Relaxed structures from a DFT study of gaseous ZrCl3(SMe); name: trichloro(methanethiolato)zirconium

They can include metastable forms and fragments. An ion may have rearranged or come apart. Learned potentials proposed many of the starting structures.

The neutral form of ZrCl3(SMe) (1 C, 3 Cl, 3 H, 1 S and 1 Zr atoms, singlet), relaxed in ωB97X-D3(BJ):
9
pbc="F F F"
Zr 1.115 0.029 0.77
Cl 3.423 -0.08 0.922
Cl 0.351 2.099 1.531
Cl 0.132 -1.709 1.977
C -1.13 -0.057 -1.001
S 0.613 -0.209 -1.529
H -1.573 0.811 -1.486
H -1.663 -0.968 -1.267
H -1.269 0.085 0.083

The cation of ZrCl3(SMe) (1 C, 3 Cl, 3 H, 1 S and 1 Zr atoms, charge +1, doublet), relaxed in ωB97X-D3(BJ):
9
pbc="F F F"
Zr -0.799 0.708 -1.358
Cl 1.178 1.82 -1.612
Cl -2.696 1.912 -1.706
Cl -0.81 -1.453 -2.094
C 0.748 -0.674 1.375
S -0.75 0.289 1.215
H 1.583 -0.115 0.943
H 0.624 -1.603 0.809
H 0.921 -0.884 2.428

The anion of ZrCl3(SMe) (1 C, 3 Cl, 3 H, 1 S and 1 Zr atoms, charge -1, doublet), relaxed in ωB97X-D3(BJ):
9
pbc="F F F"
Zr 1.231 0.024 0.73
Cl 3.554 -0.047 1.441
Cl 0.565 2.298 1.291
Cl 0.301 -1.992 1.732
C -1.256 -0.048 -1.001
S 0.475 -0.184 -1.571
H -1.744 0.796 -1.489
H -1.796 -0.97 -1.217
H -1.33 0.122 0.082

The neutral form of ZrCl2(SMe) (1 C, 2 Cl, 3 H, 1 S and 1 Zr atoms, doublet), relaxed in ωB97X-D3(BJ):
8
pbc="F F F"
Zr -1.408 -0.285 0.142
Cl -3.143 -1.661 0.888
Cl -1.783 2.019 -0.152
C 1.327 0.083 -0.128
S 0.468 -1.335 -0.894
H 2.131 -0.28 0.508
H 0.693 0.711 0.532
H 1.715 0.748 -0.897

The cation of ZrCl2(SMe) (1 C, 2 Cl, 3 H, 1 S and 1 Zr atoms, charge +1, singlet), relaxed in ωB97X-D3(BJ):
8
pbc="F F F"
Zr -1.333 -0.276 0.368
Cl -3.03 -1.773 0.379
Cl -1.845 1.657 -0.713
C 1.298 0.184 0.029
S 0.461 -1.281 -0.671
H 2.192 -0.157 0.549
H 0.718 0.74 0.808
H 1.539 0.906 -0.748

The anion of ZrCl2(SMe) (1 C, 2 Cl, 3 H, 1 S and 1 Zr atoms, charge -1, triplet), relaxed in ωB97X-D3(BJ):
8
pbc="F F F"
Zr -1.813 -0.392 -0.548
Cl -2.759 -2.025 1
Cl -2.821 1.616 -1.503
C 1.547 0.229 0.31
S 0.595 -0.66 -0.977
H 2.612 0.184 0.066
H 1.247 1.277 0.363
H 1.394 -0.23 1.289
